Relaxed structures from a DFT study of an adlayer of chd on Rh(111)

They can include metastable forms and reference structures, such as a clean host or a free molecule. Learned potentials proposed many of the starting structures, and made any amorphous part.

A slab (C6H8Rh100), relaxed in rev-vdW-DF2 with the first 50 atoms held:
114
Lattice="13.4753 0 0 -6.7377 11.67 0 0 0 25" pbc="T T F"
Rh 0 1.556 6
Rh 2.695 1.556 6
Rh 5.39 1.556 6
Rh 8.085 1.556 6
Rh 10.78 1.556 6
Rh -1.347 3.89 6
Rh 1.348 3.89 6
Rh 4.043 3.89 6
Rh 6.738 3.89 6
Rh 9.433 3.89 6
Rh -2.695 6.224 6
Rh 0 6.224 6
Rh 2.695 6.224 6
Rh 5.39 6.224 6
Rh 8.085 6.224 6
Rh -4.043 8.558 6
Rh -1.347 8.558 6
Rh 1.348 8.558 6
Rh 4.043 8.558 6
Rh 6.738 8.558 6
Rh -5.39 10.892 6
Rh -2.695 10.892 6
Rh 0 10.892 6
Rh 2.695 10.892 6
Rh 5.39 10.892 6
Rh 1.348 0.778 8.2
Rh 4.043 0.778 8.2
Rh 6.738 0.778 8.2
Rh 9.433 0.778 8.2
Rh 12.128 0.778 8.2
Rh 0 3.112 8.2
Rh 2.695 3.112 8.2
Rh 5.39 3.112 8.2
Rh 8.085 3.112 8.2
Rh 10.78 3.112 8.2
Rh -1.347 5.446 8.2
Rh 1.348 5.446 8.2
Rh 4.043 5.446 8.2
Rh 6.738 5.446 8.2
Rh 9.433 5.446 8.2
Rh -2.695 7.78 8.2
Rh 0 7.78 8.2
Rh 2.695 7.78 8.2
Rh 5.39 7.78 8.2
Rh 8.085 7.78 8.2
Rh -4.043 10.114 8.2
Rh -1.347 10.114 8.2
Rh 1.348 10.114 8.2
Rh 4.043 10.114 8.2
Rh 6.738 10.114 8.2
Rh -0.006 0.013 10.371
Rh 2.689 0.003 10.359
Rh 5.388 0.001 10.359
Rh 8.087 0.003 10.353
Rh 10.781 0.01 10.373
Rh 1.333 2.331 10.37
Rh 4.038 2.334 10.36
Rh 6.744 2.334 10.362
Rh 9.455 2.326 10.384
Rh 12.122 2.333 10.389
Rh -2.683 4.655 10.374
Rh -0.007 4.66 10.366
Rh 2.691 4.664 10.358
Rh 5.393 4.667 10.357
Rh 8.101 4.661 10.371
Rh -4.039 6.997 10.363
Rh -1.347 6.996 10.356
Rh 1.347 6.998 10.359
Rh 4.045 7.004 10.356
Rh 6.742 7.002 10.358
Rh -5.391 9.341 10.361
Rh -2.696 9.336 10.36
Rh 0 9.335 10.358
Rh 2.697 9.339 10.356
Rh 5.392 9.349 10.365
Rh 8.057 1.542 12.521
Rh 2.701 1.552 12.527
Rh 5.385 1.556 12.53
Rh 1.383 3.913 12.514
Rh 4.056 3.892 12.529
Rh 6.733 3.892 12.53
Rh 9.422 3.898 12.536
Rh -2.689 6.233 12.526
Rh 0.01 6.244 12.528
Rh 2.708 6.231 12.527
Rh 5.395 6.224 12.528
Rh 8.084 6.231 12.531
Rh 4.043 8.549 12.528
Rh -4.042 8.558 12.532
Rh -1.347 8.56 12.527
Rh 1.35 8.555 12.529
Rh 6.741 8.554 12.53
Rh -5.381 10.89 12.528
Rh -2.695 10.891 12.528
Rh -0.006 10.885 12.526
Rh 2.676 10.868 12.521
Rh 5.388 10.861 12.523
Rh 0.002 1.58 12.615
Rh -1.305 3.919 12.633
Rh 10.743 1.53 12.708
C -0.596 2.034 14.624
H 9.544 3.762 14.566
C 11.69 1.195 14.709
C -0.844 3.496 14.665
C 10.379 1.748 14.831
H 11.833 0.128 14.924
H 0.073 4.062 14.898
H 9.581 1.049 15.099
H 0.314 1.647 15.109
C 10.176 3.169 15.298
H -2.156 5.007 15.513
C -1.996 3.92 15.57
H 9.536 3.162 16.198
H -1.68 3.7 16.611

A slab (C6H8Rh100), relaxed in rev-vdW-DF2 with the first 50 atoms held:
114
Lattice="13.4753 0 0 -6.7377 11.67 0 0 0 25" pbc="T T F"
Rh 0 1.556 6
Rh 2.695 1.556 6
Rh 5.39 1.556 6
Rh 8.085 1.556 6
Rh 10.78 1.556 6
Rh -1.347 3.89 6
Rh 1.348 3.89 6
Rh 4.043 3.89 6
Rh 6.738 3.89 6
Rh 9.433 3.89 6
Rh -2.695 6.224 6
Rh 0 6.224 6
Rh 2.695 6.224 6
Rh 5.39 6.224 6
Rh 8.085 6.224 6
Rh -4.043 8.558 6
Rh -1.347 8.558 6
Rh 1.348 8.558 6
Rh 4.043 8.558 6
Rh 6.738 8.558 6
Rh -5.39 10.892 6
Rh -2.695 10.892 6
Rh 0 10.892 6
Rh 2.695 10.892 6
Rh 5.39 10.892 6
Rh 1.348 0.778 8.2
Rh 4.043 0.778 8.2
Rh 6.738 0.778 8.2
Rh 9.433 0.778 8.2
Rh 12.128 0.778 8.2
Rh 0 3.112 8.2
Rh 2.695 3.112 8.2
Rh 5.39 3.112 8.2
Rh 8.085 3.112 8.2
Rh 10.78 3.112 8.2
Rh -1.347 5.446 8.2
Rh 1.348 5.446 8.2
Rh 4.043 5.446 8.2
Rh 6.738 5.446 8.2
Rh 9.433 5.446 8.2
Rh -2.695 7.78 8.2
Rh 0 7.78 8.2
Rh 2.695 7.78 8.2
Rh 5.39 7.78 8.2
Rh 8.085 7.78 8.2
Rh -4.043 10.114 8.2
Rh -1.347 10.114 8.2
Rh 1.348 10.114 8.2
Rh 4.043 10.114 8.2
Rh 6.738 10.114 8.2
Rh 0.004 -0.001 10.358
Rh 10.782 0.002 10.356
Rh -1.345 2.347 10.365
Rh 1.346 2.339 10.361
Rh 4.041 2.334 10.36
Rh 6.738 2.333 10.358
Rh 9.435 2.336 10.356
Rh -2.694 4.678 10.373
Rh -0.006 4.681 10.37
Rh 2.689 4.671 10.359
Rh 5.388 4.669 10.359
Rh 8.087 4.671 10.353
Rh -4.02 6.993 10.384
Rh -1.354 7.001 10.389
Rh 1.333 6.999 10.37
Rh 4.038 7.002 10.36
Rh 6.745 7.002 10.362
Rh -5.374 9.329 10.371
Rh -2.683 9.323 10.375
Rh -0.007 9.327 10.366
Rh 2.691 9.332 10.358
Rh 5.393 9.335 10.357
Rh -4.039 11.665 10.363
Rh -1.348 11.664 10.357
Rh 1.347 11.666 10.359
Rh 10.781 1.546 12.528
Rh 0.004 1.552 12.53
Rh 2.696 1.556 12.533
Rh 5.39 1.557 12.527
Rh 8.087 1.553 12.529
Rh -1.349 3.858 12.523
Rh 1.357 3.888 12.528
Rh 4.043 3.889 12.528
Rh 6.732 3.883 12.526
Rh 9.414 3.866 12.52
Rh 2.702 6.22 12.527
Rh 5.385 6.224 12.53
Rh 8.057 6.21 12.521
Rh -4.054 8.565 12.537
Rh 1.383 8.581 12.514
Rh 4.056 8.56 12.528
Rh 6.733 8.56 12.53
Rh -5.391 10.898 12.531
Rh -2.689 10.901 12.526
Rh 0.009 10.911 12.529
Rh 2.708 10.898 12.527
Rh 5.395 10.891 12.528
Rh 0.003 6.249 12.614
Rh -1.306 8.587 12.635
Rh -2.731 6.196 12.705
C -0.591 6.704 14.624
H -3.941 8.403 14.57
C -1.773 5.855 14.706
C -0.852 8.164 14.668
C -3.089 6.396 14.829
H -1.622 4.788 14.918
H 0.059 8.737 14.903
H 9.594 5.689 15.096
H 0.322 6.324 15.108
C -3.304 7.814 15.301
H -2.177 9.661 15.52
C -2.007 8.575 15.574
H -3.945 7.799 16.201
H -1.69 8.355 16.614

A slab (C12H16Rh100), relaxed in rev-vdW-DF2 with the first 50 atoms held:
128
Lattice="13.4753 0 0 -6.7377 11.67 0 0 0 25" pbc="T T F"
Rh 0 1.556 6
Rh 2.695 1.556 6
Rh 5.39 1.556 6
Rh 8.085 1.556 6
Rh 10.78 1.556 6
Rh -1.347 3.89 6
Rh 1.348 3.89 6
Rh 4.043 3.89 6
Rh 6.738 3.89 6
Rh 9.433 3.89 6
Rh -2.695 6.224 6
Rh 0 6.224 6
Rh 2.695 6.224 6
Rh 5.39 6.224 6
Rh 8.085 6.224 6
Rh -4.043 8.558 6
Rh -1.347 8.558 6
Rh 1.348 8.558 6
Rh 4.043 8.558 6
Rh 6.738 8.558 6
Rh -5.39 10.892 6
Rh -2.695 10.892 6
Rh 0 10.892 6
Rh 2.695 10.892 6
Rh 5.39 10.892 6
Rh 1.348 0.778 8.2
Rh 4.043 0.778 8.2
Rh 6.738 0.778 8.2
Rh 9.433 0.778 8.2
Rh 12.128 0.778 8.2
Rh 0 3.112 8.2
Rh 2.695 3.112 8.2
Rh 5.39 3.112 8.2
Rh 8.085 3.112 8.2
Rh 10.78 3.112 8.2
Rh -1.347 5.446 8.2
Rh 1.348 5.446 8.2
Rh 4.043 5.446 8.2
Rh 6.738 5.446 8.2
Rh 9.433 5.446 8.2
Rh -2.695 7.78 8.2
Rh 0 7.78 8.2
Rh 2.695 7.78 8.2
Rh 5.39 7.78 8.2
Rh 8.085 7.78 8.2
Rh -4.043 10.114 8.2
Rh -1.347 10.114 8.2
Rh 1.348 10.114 8.2
Rh 4.043 10.114 8.2
Rh 6.738 10.114 8.2
Rh 8.086 0.006 10.349
Rh -1.35 6.999 10.35
Rh 5.385 -0.001 10.358
Rh 10.782 0.007 10.369
Rh 13.469 0.004 10.37
Rh 1.334 2.328 10.367
Rh 4.038 2.334 10.357
Rh 6.746 2.341 10.36
Rh 9.453 2.331 10.384
Rh 12.122 2.332 10.386
Rh -2.686 4.658 10.37
Rh -0.006 4.659 10.364
Rh 2.692 4.665 10.355
Rh 5.399 4.677 10.357
Rh 8.101 4.679 10.384
Rh -4.042 7.001 10.369
Rh 1.348 7 10.356
Rh 4.051 7.007 10.353
Rh 6.752 7.005 10.373
Rh -2.706 9.331 10.37
Rh -0.005 9.337 10.355
Rh 2.7 9.341 10.352
Rh 5.407 9.339 10.386
Rh 8.078 9.321 10.399
Rh -4.055 11.662 10.363
Rh 8.055 1.544 12.52
Rh 2.707 1.563 12.524
Rh 5.386 1.559 12.53
Rh 1.383 3.913 12.51
Rh 4.054 3.89 12.526
Rh 6.73 3.89 12.528
Rh 9.422 3.898 12.527
Rh -2.662 6.215 12.508
Rh 0.015 6.244 12.523
Rh 2.7 6.232 12.525
Rh 5.366 6.208 12.522
Rh -1.335 8.565 12.519
Rh 1.345 8.559 12.528
Rh 4.011 8.553 12.517
Rh -5.372 10.912 12.535
Rh -2.686 10.899 12.524
Rh -0.004 10.891 12.525
Rh 2.667 10.876 12.517
Rh 5.367 10.886 12.507
Rh 0.001 1.589 12.613
Rh -1.306 3.919 12.635
Rh 8.096 6.25 12.621
Rh -4.006 8.546 12.632
Rh 10.738 1.539 12.713
Rh 6.693 8.579 12.72
C -0.583 2.037 14.623
H 9.547 3.739 14.584
C 8.205 7.028 14.629
H -5.5 10.776 14.569
C 11.706 1.193 14.705
C -0.844 3.499 14.663
C 6.875 7.617 14.72
C -4.145 7.993 14.675
C 10.391 1.736 14.835
C 6.675 9.027 14.834
H 11.851 0.125 14.912
H 0.069 4.071 14.895
H 6.034 6.947 14.934
H -3.187 7.501 14.912
H 9.598 1.031 15.102
H 0.325 1.662 15.122
H 8.339 6.044 15.107
H 5.662 9.344 15.105
C 10.182 3.154 15.316
C -5.687 9.933 15.305
H -2.157 4.997 15.53
H -3.524 9.895 15.516
C -1.991 3.909 15.582
C -4.375 9.199 15.578
H 9.551 3.134 16.223
H -6.022 10.475 16.209
H -1.666 3.688 16.62
H -4.401 8.821 16.622

A slab (C12H16Rh100), relaxed in rev-vdW-DF2 with the first 50 atoms held:
128
Lattice="13.4753 0 0 -6.7377 11.67 0 0 0 25" pbc="T T F"
Rh 0 1.556 6
Rh 2.695 1.556 6
Rh 5.39 1.556 6
Rh 8.085 1.556 6
Rh 10.78 1.556 6
Rh -1.347 3.89 6
Rh 1.348 3.89 6
Rh 4.043 3.89 6
Rh 6.738 3.89 6
Rh 9.433 3.89 6
Rh -2.695 6.224 6
Rh 0 6.224 6
Rh 2.695 6.224 6
Rh 5.39 6.224 6
Rh 8.085 6.224 6
Rh -4.043 8.558 6
Rh -1.347 8.558 6
Rh 1.348 8.558 6
Rh 4.043 8.558 6
Rh 6.738 8.558 6
Rh -5.39 10.892 6
Rh -2.695 10.892 6
Rh 0 10.892 6
Rh 2.695 10.892 6
Rh 5.39 10.892 6
Rh 1.348 0.778 8.2
Rh 4.043 0.778 8.2
Rh 6.738 0.778 8.2
Rh 9.433 0.778 8.2
Rh 12.128 0.778 8.2
Rh 0 3.112 8.2
Rh 2.695 3.112 8.2
Rh 5.39 3.112 8.2
Rh 8.085 3.112 8.2
Rh 10.78 3.112 8.2
Rh -1.347 5.446 8.2
Rh 1.348 5.446 8.2
Rh 4.043 5.446 8.2
Rh 6.738 5.446 8.2
Rh 9.433 5.446 8.2
Rh -2.695 7.78 8.2
Rh 0 7.78 8.2
Rh 2.695 7.78 8.2
Rh 5.39 7.78 8.2
Rh 8.085 7.78 8.2
Rh -4.043 10.114 8.2
Rh -1.347 10.114 8.2
Rh 1.348 10.114 8.2
Rh 4.043 10.114 8.2
Rh 6.738 10.114 8.2
Rh 2.683 0 10.367
Rh 13.469 0.002 10.387
Rh -1.331 2.328 10.375
Rh 1.344 2.342 10.373
Rh 4.036 2.336 10.358
Rh 6.74 2.332 10.357
Rh 9.449 2.326 10.367
Rh -2.687 4.663 10.356
Rh 0.004 4.687 10.383
Rh 2.689 4.682 10.375
Rh 5.388 4.672 10.351
Rh 8.089 4.668 10.356
Rh -4.04 7.007 10.358
Rh -1.338 6.998 10.371
Rh 1.344 6.996 10.386
Rh 4.034 7 10.36
Rh 6.737 7.016 10.364
Rh -2.689 9.333 10.364
Rh 0.007 9.326 10.366
Rh 2.688 9.327 10.359
Rh 5.386 9.342 10.368
Rh -5.393 9.351 10.366
Rh -1.349 11.666 10.361
Rh 1.355 11.664 10.359
Rh 4.065 11.655 10.383
Rh 2.733 1.574 12.514
Rh 5.402 1.557 12.53
Rh 8.079 1.558 12.527
Rh 10.764 1.557 12.533
Rh -1.37 3.877 12.52
Rh 1.357 3.892 12.531
Rh 4.064 3.895 12.522
Rh 6.743 3.887 12.524
Rh 9.424 3.891 12.527
Rh -2.722 6.216 12.521
Rh 5.407 6.21 12.523
Rh 8.087 6.221 12.529
Rh 6.746 8.53 12.52
Rh -4.041 8.558 12.525
Rh -1.371 8.572 12.519
Rh 4.058 8.556 12.497
Rh -2.692 10.891 12.526
Rh -0.001 10.901 12.527
Rh 2.667 10.888 12.518
Rh 0.036 1.578 12.642
Rh 2.735 6.243 12.634
Rh 1.363 8.545 12.613
Rh -5.386 10.919 12.613
Rh -0.04 6.203 12.713
Rh 5.358 10.87 12.708
H 10.861 1.355 14.595
H 1.289 4.088 14.586
C 1.47 7.824 14.62
C -5.984 11.359 14.625
C 0.479 1.147 14.673
C 2.607 6.869 14.661
C 0.145 7.221 14.708
C 6.316 10.5 14.701
C -0.037 5.811 14.839
C 4.996 11.03 14.828
H 1.388 1.719 14.918
H 3.561 7.376 14.886
H -0.705 7.883 14.916
H 6.477 9.432 14.9
H -1.045 5.476 15.109
H 1.593 8.803 15.111
H 4.208 10.314 15.086
H -5.069 10.986 15.112
C 11.505 0.771 15.317
C 1.09 4.926 15.32
H -0.867 2.625 15.53
H 3.252 4.988 15.536
C -0.678 1.542 15.587
C 2.394 5.676 15.587
H 10.876 0.739 16.226
H 0.762 4.388 16.229
H -0.354 1.327 16.627
H 2.363 6.073 16.623

A slab (C12H16Rh100), relaxed in rev-vdW-DF2 with the first 50 atoms held:
128
Lattice="13.4753 0 0 -6.7377 11.67 0 0 0 25" pbc="T T F"
Rh 0 1.556 6
Rh 2.695 1.556 6
Rh 5.39 1.556 6
Rh 8.085 1.556 6
Rh 10.78 1.556 6
Rh -1.347 3.89 6
Rh 1.348 3.89 6
Rh 4.043 3.89 6
Rh 6.738 3.89 6
Rh 9.433 3.89 6
Rh -2.695 6.224 6
Rh 0 6.224 6
Rh 2.695 6.224 6
Rh 5.39 6.224 6
Rh 8.085 6.224 6
Rh -4.043 8.558 6
Rh -1.347 8.558 6
Rh 1.348 8.558 6
Rh 4.043 8.558 6
Rh 6.738 8.558 6
Rh -5.39 10.892 6
Rh -2.695 10.892 6
Rh 0 10.892 6
Rh 2.695 10.892 6
Rh 5.39 10.892 6
Rh 1.348 0.778 8.2
Rh 4.043 0.778 8.2
Rh 6.738 0.778 8.2
Rh 9.433 0.778 8.2
Rh 12.128 0.778 8.2
Rh 0 3.112 8.2
Rh 2.695 3.112 8.2
Rh 5.39 3.112 8.2
Rh 8.085 3.112 8.2
Rh 10.78 3.112 8.2
Rh -1.347 5.446 8.2
Rh 1.348 5.446 8.2
Rh 4.043 5.446 8.2
Rh 6.738 5.446 8.2
Rh 9.433 5.446 8.2
Rh -2.695 7.78 8.2
Rh 0 7.78 8.2
Rh 2.695 7.78 8.2
Rh 5.39 7.78 8.2
Rh 8.085 7.78 8.2
Rh -4.043 10.114 8.2
Rh -1.347 10.114 8.2
Rh 1.348 10.114 8.2
Rh 4.043 10.114 8.2
Rh 6.738 10.114 8.2
Rh 2.697 9.336 10.349
Rh 5.39 0.004 10.358
Rh 8.092 0.005 10.358
Rh 13.469 0 10.387
Rh -1.34 2.324 10.369
Rh 1.342 2.326 10.365
Rh 4.044 2.333 10.356
Rh 6.745 2.347 10.366
Rh 9.443 2.338 10.373
Rh -0.006 4.66 10.357
Rh 2.7 4.664 10.361
Rh 5.406 4.668 10.364
Rh 8.091 4.673 10.387
Rh 10.766 4.658 10.379
Rh -1.363 6.99 10.367
Rh 1.346 6.998 10.355
Rh 4.054 6.997 10.362
Rh 6.748 7.009 10.374
Rh 9.412 6.992 10.387
Rh -5.396 9.346 10.361
Rh -2.704 9.332 10.357
Rh -0.004 9.335 10.355
Rh 5.391 9.344 10.369
Rh -4.054 11.668 10.367
Rh 4.064 11.661 10.386
Rh 8.08 1.516 12.513
Rh 2.729 1.58 12.511
Rh 5.397 1.555 12.528
Rh 10.782 1.553 12.525
Rh -1.335 3.891 12.52
Rh 1.358 3.911 12.53
Rh 4.051 3.89 12.525
Rh -2.679 6.233 12.537
Rh 0.007 6.225 12.527
Rh 2.693 6.223 12.528
Rh 5.364 6.232 12.518
Rh 1.34 8.549 12.524
Rh 4.016 8.542 12.519
Rh -4.029 8.591 12.519
Rh -1.342 8.561 12.526
Rh 6.727 8.557 12.507
Rh -2.684 10.895 12.526
Rh -0.009 10.881 12.527
Rh 2.667 10.867 12.52
Rh 0.043 1.588 12.637
Rh 9.433 3.848 12.636
Rh 6.759 3.881 12.617
Rh -5.387 10.922 12.609
Rh 8.09 6.271 12.712
Rh 5.35 10.869 12.719
H 10.934 1.428 14.58
C 7.442 4.177 14.625
H -2.873 6.208 14.59
C -5.967 11.361 14.619
C 0.523 1.155 14.662
C 8.834 3.666 14.667
C 7.306 5.626 14.708
C 6.315 10.527 14.71
C 8.44 6.487 14.83
C 5.006 11.083 14.841
H 1.443 1.718 14.888
H 8.859 2.59 14.904
H 6.308 6.033 14.916
H 6.452 9.458 14.918
H 6.653 3.58 15.11
H 8.234 7.529 15.096
H 4.205 10.386 15.111
H -5.059 10.975 15.11
C 11.551 0.834 15.319
C 9.77 5.956 15.314
H -0.763 2.661 15.547
H 10.79 4.053 15.535
C -0.613 1.571 15.589
C 9.765 4.452 15.586
H 10.914 0.826 16.224
H -3.406 6.513 16.221
H -0.288 1.336 16.624
H 9.41 4.286 16.625

A slab (C12H16Rh100), relaxed in rev-vdW-DF2 with the first 50 atoms held:
128
Lattice="13.4753 0 0 -6.7377 11.67 0 0 0 25" pbc="T T F"
Rh 0 1.556 6
Rh 2.695 1.556 6
Rh 5.39 1.556 6
Rh 8.085 1.556 6
Rh 10.78 1.556 6
Rh -1.347 3.89 6
Rh 1.348 3.89 6
Rh 4.043 3.89 6
Rh 6.738 3.89 6
Rh 9.433 3.89 6
Rh -2.695 6.224 6
Rh 0 6.224 6
Rh 2.695 6.224 6
Rh 5.39 6.224 6
Rh 8.085 6.224 6
Rh -4.043 8.558 6
Rh -1.347 8.558 6
Rh 1.348 8.558 6
Rh 4.043 8.558 6
Rh 6.738 8.558 6
Rh -5.39 10.892 6
Rh -2.695 10.892 6
Rh 0 10.892 6
Rh 2.695 10.892 6
Rh 5.39 10.892 6
Rh 1.348 0.778 8.2
Rh 4.043 0.778 8.2
Rh 6.738 0.778 8.2
Rh 9.433 0.778 8.2
Rh 12.128 0.778 8.2
Rh 0 3.112 8.2
Rh 2.695 3.112 8.2
Rh 5.39 3.112 8.2
Rh 8.085 3.112 8.2
Rh 10.78 3.112 8.2
Rh -1.347 5.446 8.2
Rh 1.348 5.446 8.2
Rh 4.043 5.446 8.2
Rh 6.738 5.446 8.2
Rh 9.433 5.446 8.2
Rh -2.695 7.78 8.2
Rh 0 7.78 8.2
Rh 2.695 7.78 8.2
Rh 5.39 7.78 8.2
Rh 8.085 7.78 8.2
Rh -4.043 10.114 8.2
Rh -1.347 10.114 8.2
Rh 1.348 10.114 8.2
Rh 4.043 10.114 8.2
Rh 6.738 10.114 8.2
Rh 5.391 0.026 10.382
Rh 8.085 0.016 10.375
Rh 1.347 2.33 10.357
Rh 4.052 2.333 10.368
Rh 6.734 2.332 10.386
Rh 9.424 2.327 10.364
Rh 12.125 2.328 10.359
Rh 0.003 4.668 10.355
Rh 2.71 4.669 10.367
Rh 5.397 4.673 10.376
Rh 8.074 4.663 10.369
Rh 10.776 4.663 10.355
Rh -1.346 7.005 10.354
Rh 1.354 7.008 10.353
Rh 4.05 7.015 10.377
Rh 6.732 7.019 10.383
Rh 9.428 6.997 10.351
Rh -2.693 9.342 10.355
Rh 2.705 9.339 10.365
Rh 5.395 9.329 10.388
Rh 8.076 9.331 10.37
Rh 0.006 9.355 10.367
Rh -4.051 11.665 10.356
Rh 4.048 11.661 10.364
Rh 6.727 11.658 10.367
Rh -0.002 1.564 12.53
Rh 2.671 1.552 12.518
Rh 10.799 1.556 12.522
Rh -1.335 3.894 12.525
Rh 1.342 3.888 12.529
Rh 4.014 3.897 12.521
Rh 9.473 3.905 12.511
Rh -2.678 6.228 12.523
Rh 0.001 6.222 12.524
Rh 2.682 6.222 12.527
Rh 5.393 6.212 12.531
Rh 8.111 6.21 12.518
Rh -4.017 8.545 12.515
Rh -1.345 8.549 12.527
Rh 1.335 8.544 12.525
Rh -5.37 10.904 12.517
Rh -2.713 10.87 12.521
Rh -0.008 10.876 12.533
Rh 2.674 10.907 12.505
Rh 8.124 1.58 12.63
Rh 6.761 3.875 12.623
Rh 4.002 8.571 12.635
Rh 5.37 10.878 12.621
Rh 5.351 1.532 12.708
Rh 6.778 8.535 12.709
C 6.859 3.133 14.627
H 5.465 6.377 14.576
C 5.265 10.123 14.626
H -0.085 11.051 14.581
C 7.992 2.173 14.665
C 5.532 2.533 14.709
C 4.133 9.164 14.67
C 6.591 9.525 14.709
C 5.343 1.123 14.829
C 6.781 8.114 14.829
H 8.945 2.675 14.898
H 4.682 3.196 14.919
H 3.178 9.664 14.903
H 7.439 10.19 14.919
H 4.334 0.79 15.093
H 6.991 4.107 15.124
H 7.791 7.783 15.094
H 5.137 11.104 15.112
C 6.463 0.227 15.308
C 5.662 7.219 15.308
H 8.626 0.281 15.522
H 3.499 7.272 15.525
C 7.77 0.972 15.578
C 4.354 7.962 15.582
H 5.998 6.679 16.213
H -0.61 11.359 16.213
H 7.743 1.359 16.618
H 4.385 8.348 16.623

A slab (C18H24Rh100), relaxed in rev-vdW-DF2 with the first 50 atoms held:
142
Lattice="13.4753 0 0 -6.7377 11.67 0 0 0 25" pbc="T T F"
Rh 0 1.556 6
Rh 2.695 1.556 6
Rh 5.39 1.556 6
Rh 8.085 1.556 6
Rh 10.78 1.556 6
Rh -1.347 3.89 6
Rh 1.348 3.89 6
Rh 4.043 3.89 6
Rh 6.738 3.89 6
Rh 9.433 3.89 6
Rh -2.695 6.224 6
Rh 0 6.224 6
Rh 2.695 6.224 6
Rh 5.39 6.224 6
Rh 8.085 6.224 6
Rh -4.043 8.558 6
Rh -1.347 8.558 6
Rh 1.348 8.558 6
Rh 4.043 8.558 6
Rh 6.738 8.558 6
Rh -5.39 10.892 6
Rh -2.695 10.892 6
Rh 0 10.892 6
Rh 2.695 10.892 6
Rh 5.39 10.892 6
Rh 1.348 0.778 8.2
Rh 4.043 0.778 8.2
Rh 6.738 0.778 8.2
Rh 9.433 0.778 8.2
Rh 12.128 0.778 8.2
Rh 0 3.112 8.2
Rh 2.695 3.112 8.2
Rh 5.39 3.112 8.2
Rh 8.085 3.112 8.2
Rh 10.78 3.112 8.2
Rh -1.347 5.446 8.2
Rh 1.348 5.446 8.2
Rh 4.043 5.446 8.2
Rh 6.738 5.446 8.2
Rh 9.433 5.446 8.2
Rh -2.695 7.78 8.2
Rh 0 7.78 8.2
Rh 2.695 7.78 8.2
Rh 5.39 7.78 8.2
Rh 8.085 7.78 8.2
Rh -4.043 10.114 8.2
Rh -1.347 10.114 8.2
Rh 1.348 10.114 8.2
Rh 4.043 10.114 8.2
Rh 6.738 10.114 8.2
Rh 8.082 0.008 10.344
Rh -1.35 6.996 10.346
Rh 4.052 7.003 10.345
Rh 2.699 9.341 10.35
Rh 0 0.009 10.368
Rh 2.689 0.008 10.372
Rh 5.383 0.009 10.361
Rh 10.783 0.008 10.368
Rh 1.348 2.327 10.382
Rh 4.042 2.34 10.386
Rh 6.729 2.337 10.374
Rh 9.448 2.33 10.384
Rh 12.125 2.331 10.387
Rh -2.688 4.656 10.366
Rh 0.003 4.652 10.369
Rh 2.701 4.658 10.365
Rh 5.377 4.66 10.385
Rh 8.088 4.67 10.386
Rh 1.348 6.997 10.353
Rh 6.748 6.999 10.372
Rh 9.431 7.001 10.366
Rh -2.706 9.337 10.366
Rh -0.007 9.339 10.354
Rh 5.409 9.34 10.384
Rh 8.081 9.325 10.399
Rh 8.063 1.534 12.514
Rh 1.359 3.927 12.499
Rh 6.749 3.901 12.526
Rh 9.429 3.9 12.521
Rh -2.665 6.214 12.505
Rh 0.009 6.248 12.52
Rh 5.369 6.246 12.513
Rh 2.692 6.258 12.513
Rh -1.335 8.553 12.515
Rh 1.343 8.56 12.528
Rh 4.011 8.563 12.513
Rh -5.379 10.909 12.53
Rh -2.689 10.858 12.504
Rh 0.009 10.879 12.519
Rh 2.67 10.875 12.512
Rh 5.37 10.889 12.504
Rh 2.732 1.548 12.622
Rh 5.397 1.515 12.629
Rh -0.01 1.586 12.612
Rh -1.314 3.921 12.64
Rh 8.101 6.252 12.623
Rh -4.007 8.542 12.639
Rh 10.737 1.537 12.718
Rh 4.054 3.941 12.723
Rh 6.698 8.584 12.726
C 3.437 1.821 14.628
C -0.586 2.046 14.625
H 9.524 3.707 14.602
H 6.571 3.894 14.592
C 8.204 7.014 14.631
H -5.509 10.761 14.586
C 11.711 1.188 14.706
C 4.84 1.331 14.665
C 3.287 3.27 14.714
C -0.872 3.506 14.667
C 6.874 7.606 14.719
C -4.147 7.983 14.678
C 10.389 1.715 14.839
C 4.409 4.147 14.839
C 6.672 9.015 14.842
H 11.869 0.121 14.908
H 4.892 0.255 14.898
H 2.289 3.67 14.933
H 0.028 4.097 14.905
H 6.029 6.938 14.925
H -3.189 7.492 14.914
H 9.608 0.994 15.103
H 2.67 1.219 15.143
H 0.315 1.681 15.145
H 4.177 5.182 15.114
H 8.34 6.037 15.125
H 5.657 9.33 15.11
C 10.162 3.127 15.332
C 5.747 3.632 15.322
C -5.692 9.92 15.322
H 6.791 1.735 15.524
H -3.527 9.878 15.533
C 5.763 2.125 15.585
C -2.019 3.895 15.598
H -2.197 4.981 15.553
C -4.379 9.183 15.591
H 9.537 3.092 16.244
H 6.038 4.186 16.235
H -6.029 10.453 16.232
H 5.416 1.949 16.625
H -1.685 3.669 16.633
H -4.405 8.797 16.632
